Relaxed structures: P63/mmc WSe2(0001) on R-3m Bi2Te3(0001)

7 cells of WSe2(0001) on 4 of Bi2Te3(0001), with [1-540] along [1-210]; the film is strained by +0.7% and +0.7% in the plane and +0.0% along its normal. The learned potential PET-MAD placed the film on the substrate, for up to three pairs of terminations. DFT then relaxed up to 6 Å on each side of the interface, with the rest of the substrate held and the rest of the film rigid, and the same atoms of each slab alone.

The strained slab of P63/mmc WSe2(0001) alone (56 Se and 28 W atoms), relaxed in r2SCAN+rVV10:
84
Lattice="8.7864 0 0 -4.3932 7.6092 0 0 0 38.4" pbc="T T F"
Se 0.37 0.822 7.66
Se 3.508 1.909 7.66
Se 6.646 2.996 7.66
Se 0.998 4.083 7.66
Se 4.136 5.17 7.66
Se -1.512 6.257 7.66
Se 1.626 7.344 7.66
W 2.252 0.459 9.317
W 5.39 1.546 9.317
W -0.258 2.633 9.317
W 2.88 3.72 9.317
W -2.768 4.807 9.317
W 0.37 5.894 9.317
W 3.508 6.982 9.317
Se 0.37 0.821 10.976
Se 3.509 1.908 10.976
Se 6.646 2.995 10.976
Se 0.998 4.082 10.976
Se 4.136 5.17 10.976
Se -1.512 6.256 10.976
Se 1.626 7.344 10.976
Se 2.247 0.448 14.268
Se 5.385 1.535 14.268
Se -0.264 2.622 14.268
Se 2.874 3.709 14.268
Se 6.012 4.796 14.268
Se 0.364 5.883 14.268
Se 3.502 6.97 14.268
W 0.364 0.811 15.927
W 3.502 1.898 15.927
W 6.64 2.985 15.927
W 0.991 4.072 15.927
W 4.129 5.159 15.927
W -1.519 6.246 15.927
W 1.619 7.333 15.927
Se 2.247 0.449 17.587
Se 5.385 1.536 17.587
Se -0.263 2.623 17.587
Se 2.875 3.71 17.587
Se 6.013 4.797 17.587
Se 0.364 5.884 17.587
Se 3.502 6.971 17.587
Se 0.37 0.814 20.812
Se 3.508 1.901 20.812
Se 6.646 2.989 20.812
Se 0.997 4.076 20.812
Se 4.135 5.163 20.812
Se -1.513 6.25 20.812
Se 1.625 7.337 20.812
W 2.253 0.452 22.471
W 5.391 1.539 22.471
W -0.257 2.626 22.471
W 2.881 3.713 22.471
W -2.768 4.8 22.471
W 0.37 5.887 22.471
W 3.508 6.974 22.471
Se 0.37 0.814 24.131
Se 3.508 1.901 24.131
Se 6.646 2.988 24.131
Se 0.998 4.075 24.131
Se 4.136 5.162 24.131
Se -1.512 6.249 24.131
Se 1.626 7.336 24.131
Se 2.26 0.447 27.452
Se 5.398 1.534 27.452
Se -0.25 2.621 27.452
Se 2.888 3.708 27.452
Se -2.761 4.795 27.452
Se 0.377 5.882 27.452
Se 3.515 6.969 27.452
W 0.377 0.811 29.105
W 3.515 1.898 29.105
W 6.653 2.985 29.105
W 1.004 4.072 29.105
W 4.142 5.159 29.105
W -1.506 6.246 29.105
W 1.632 7.333 29.105
Se 2.263 0.448 30.761
Se 5.401 1.535 30.761
Se -0.248 2.622 30.761
Se 2.89 3.709 30.761
Se -2.758 4.796 30.761
Se 0.38 5.883 30.761
Se 3.518 6.97 30.761
